Relaxed structures from a DFT study of a free-standing (210) film of 16 cation layers cut from rock salt (Fm-3m) MgO; 2×1 cell, with 4 H2O taken up on each face per 39 Å² cell

They can include metastable forms, forms that only their symmetry keeps from distorting, and reference structures, such as a clean host or a free molecule. Many lattices were held, and may come from another functional. Learned potentials proposed many of the starting structures, and made any amorphous part.

A film (16 H, 32 Mg and 40 O atoms), relaxed in r2SCAN+rVV10:
88
Lattice="8.3737 0 0 2.0934 4.6811 0 0 0 33.2" pbc="T T F"
H 2.547 0.894 6.986
H 6.736 0.898 6.987
O 2.248 0.495 7.807
O 6.436 0.497 7.807
H 2.748 3.937 8.148
H 6.935 3.936 8.148
H 5.079 4.504 8.092
H 9.267 4.506 8.092
O 1.988 3.568 8.618
O 6.174 3.568 8.619
H 4.243 2.471 8.895
H 8.43 2.471 8.895
Mg 2.101 1.737 9.576
Mg 6.288 1.737 9.576
O 4.196 1.823 9.608
O 8.383 1.823 9.608
Mg 2.092 4.587 10.487
Mg 6.279 4.587 10.487
O 2.09 0.01 10.574
O 6.277 0.01 10.574
O 2.094 2.791 11.428
O 6.281 2.79 11.428
Mg 4.187 2.846 11.466
Mg 8.374 2.846 11.466
Mg 2.092 0.939 12.387
O 4.185 0.944 12.37
Mg 6.278 0.939 12.387
O 8.372 0.944 12.37
O 4.186 3.744 13.335
O 8.373 3.744 13.335
Mg 2.093 3.753 13.324
Mg 6.279 3.753 13.324
O 2.092 1.877 14.257
Mg 4.185 1.874 14.257
O 6.279 1.877 14.257
Mg 8.372 1.874 14.257
Mg 2.092 0.003 15.197
O 4.185 0.004 15.195
Mg 6.279 0.003 15.197
O 8.372 0.004 15.195
Mg 2.091 2.811 16.131
O 4.185 2.811 16.134
Mg 6.278 2.811 16.131
O 8.372 2.811 16.134
O 2.092 0.94 17.066
Mg 4.185 0.94 17.069
O 6.278 0.94 17.066
Mg 8.372 0.94 17.069
O 2.091 3.747 18.005
Mg 4.185 3.748 18.003
O 6.278 3.747 18.005
Mg 8.371 3.748 18.003
Mg 2.091 1.877 18.944
O 4.185 1.874 18.943
Mg 6.278 1.877 18.944
O 8.372 1.874 18.943
O 2.091 0.007 19.865
O 6.278 0.007 19.865
Mg 6.278 4.68 19.876
Mg 10.464 4.68 19.876
O 2.092 2.808 20.83
Mg 4.185 2.813 20.814
O 6.279 2.808 20.83
Mg 8.372 2.813 20.814
Mg 2.089 0.906 21.735
Mg 6.276 0.906 21.735
O 4.182 0.961 21.772
O 8.369 0.961 21.772
O 4.187 3.741 22.626
O 8.374 3.741 22.626
Mg 2.091 3.846 22.713
Mg 6.278 3.846 22.713
O 2.081 1.929 23.593
O 6.268 1.929 23.593
Mg 4.176 2.014 23.624
Mg 8.363 2.014 23.624
H 2.034 1.283 24.307
H 6.221 1.283 24.307
O 0.102 0.184 24.582
O 4.289 0.184 24.581
H 3.29 3.928 25.108
H 7.477 3.928 25.108
H 5.622 4.496 25.052
H 9.809 4.496 25.052
O 4.028 3.256 25.393
O 8.215 3.256 25.393
H 3.729 2.857 26.214
H 7.916 2.856 26.214

A film (16 H, 32 Mg and 40 O atoms), relaxed in r2SCAN+rVV10:
88
Lattice="8.3737 0 0 2.0934 4.6811 0 0 0 33.2" pbc="T T F"
H 2.548 0.894 6.976
H 6.734 0.892 6.976
O 2.248 0.495 7.797
O 6.434 0.493 7.797
H 2.747 3.934 8.138
H 6.934 3.934 8.138
H 5.079 4.503 8.082
H 9.265 4.502 8.083
O 1.986 3.566 8.61
O 6.173 3.566 8.609
H 4.242 2.468 8.884
H 8.429 2.467 8.884
Mg 2.1 1.735 9.566
Mg 6.287 1.735 9.566
O 4.195 1.821 9.598
O 8.381 1.821 9.598
Mg 2.092 4.585 10.477
Mg 6.278 4.585 10.477
O 2.089 0.008 10.564
O 6.276 0.008 10.564
O 2.094 2.789 11.418
O 6.281 2.789 11.418
Mg 4.187 2.844 11.455
Mg 8.373 2.844 11.455
Mg 2.091 0.937 12.376
O 4.184 0.942 12.36
Mg 6.278 0.937 12.376
O 8.371 0.942 12.36
O 4.186 3.742 13.325
O 8.373 3.742 13.325
Mg 2.092 3.751 13.313
Mg 6.279 3.751 13.313
O 2.092 1.875 14.246
Mg 4.185 1.872 14.246
O 6.278 1.875 14.247
Mg 8.372 1.872 14.246
Mg 2.092 0.002 15.186
O 4.185 0.002 15.183
Mg 6.279 0.001 15.187
O 8.372 0.002 15.184
Mg 2.091 2.809 16.12
O 4.185 2.809 16.123
Mg 6.279 2.809 16.12
O 8.372 2.809 16.123
O 2.092 0.938 17.054
Mg 4.185 0.938 17.058
O 6.278 0.938 17.056
Mg 8.372 0.938 17.058
O 2.091 3.745 17.995
Mg 4.184 3.747 17.989
O 6.278 3.745 17.993
Mg 8.372 3.745 17.992
Mg 2.089 1.875 18.931
O 4.184 1.871 18.933
Mg 6.28 1.874 18.932
O 8.372 1.872 18.932
O 2.092 0.007 19.849
O 6.276 0.004 19.856
Mg 2.091 4.677 19.868
Mg 6.278 4.675 19.863
O 2.09 2.806 20.821
Mg 4.183 2.814 20.793
O 6.279 2.805 20.812
Mg 8.373 2.812 20.808
Mg 2.085 0.906 21.721
Mg 6.282 0.905 21.723
O 4.185 0.953 21.775
O 8.369 0.959 21.759
O 4.198 3.744 22.591
O 8.357 3.744 22.63
Mg 6.27 3.831 22.693
Mg 2.092 3.852 22.729
O 2.096 1.927 23.576
O 6.279 1.945 23.572
Mg 4.172 2.019 23.579
Mg 8.369 2.003 23.623
H 2.025 1.279 24.289
H 6.185 1.265 24.252
O 0.129 0.188 24.555
O 4.304 0.225 24.672
H 3.428 3.815 25.149
H 9.882 4.514 25.098
H 4.965 3.683 25.193
H 7.531 3.86 25.168
O 4.157 3.164 25.377
O 8.253 3.191 25.41
H 4.031 0.582 25.524
H 7.978 2.76 26.224

A film (16 H, 32 Mg and 40 O atoms), relaxed in r2SCAN+rVV10:
88
Lattice="8.3737 0 0 2.0934 4.6811 0 0 0 33.2" pbc="T T F"
H 2.091 0.726 6.979
H 6.278 0.726 6.979
O 2.091 0.431 7.893
O 6.278 0.431 7.893
H 2.904 4.149 8.224
H 5.466 4.149 8.224
H 7.091 4.149 8.224
H 9.653 4.149 8.224
O 2.092 3.652 8.588
O 6.279 3.652 8.588
H 4.185 2.062 8.668
H 8.372 2.062 8.668
Mg 2.091 1.67 9.537
Mg 6.278 1.67 9.537
O 4.185 1.783 9.591
O 8.372 1.783 9.591
Mg 2.091 4.592 10.544
Mg 6.278 4.592 10.544
O 4.185 4.677 10.617
O 8.372 4.677 10.617
O 2.091 2.774 11.412
Mg 4.185 2.84 11.446
O 6.278 2.774 11.412
Mg 8.372 2.84 11.446
Mg 2.091 0.936 12.398
O 4.185 0.943 12.38
Mg 6.278 0.936 12.398
O 8.372 0.943 12.38
Mg 2.091 3.742 13.332
O 4.185 3.734 13.343
Mg 6.278 3.742 13.332
O 8.372 3.734 13.343
O 2.092 1.871 14.263
Mg 4.185 1.869 14.263
O 6.278 1.871 14.263
Mg 8.372 1.869 14.263
O 2.092 4.679 15.201
Mg 4.185 4.677 15.204
O 6.279 4.679 15.201
Mg 8.372 4.677 15.204
Mg 2.092 2.804 16.138
O 4.185 2.804 16.141
Mg 6.279 2.804 16.138
O 8.372 2.804 16.141
O 2.092 0.933 17.073
Mg 4.186 0.934 17.075
O 6.279 0.933 17.073
Mg 8.372 0.934 17.075
O 2.092 3.74 18.012
Mg 4.185 3.741 18.009
O 6.279 3.74 18.012
Mg 8.372 3.741 18.009
O 4.186 1.867 18.95
O 8.373 1.867 18.95
Mg 2.092 1.87 18.95
Mg 6.279 1.87 18.95
O 2.092 0 19.872
O 6.279 0 19.872
Mg 2.092 4.673 19.883
Mg 6.279 4.673 19.883
O 2.093 2.801 20.837
Mg 4.187 2.806 20.82
O 6.28 2.801 20.837
Mg 8.374 2.806 20.82
Mg 2.091 0.899 21.741
Mg 6.278 0.899 21.741
O 4.184 0.954 21.779
O 8.371 0.954 21.779
O 4.189 3.735 22.633
O 8.375 3.735 22.633
Mg 2.093 3.839 22.721
Mg 6.28 3.839 22.721
O 2.084 1.922 23.6
O 6.271 1.922 23.6
Mg 4.178 2.007 23.631
Mg 8.365 2.007 23.63
H 2.035 1.279 24.316
H 6.222 1.278 24.316
O 0.106 0.178 24.59
O 4.293 0.178 24.59
H 3.295 3.921 25.116
H 7.482 3.921 25.116
H 5.626 4.49 25.061
H 9.813 4.49 25.061
O 4.033 3.249 25.401
O 8.219 3.249 25.401
H 3.734 2.848 26.221
H 7.92 2.847 26.221
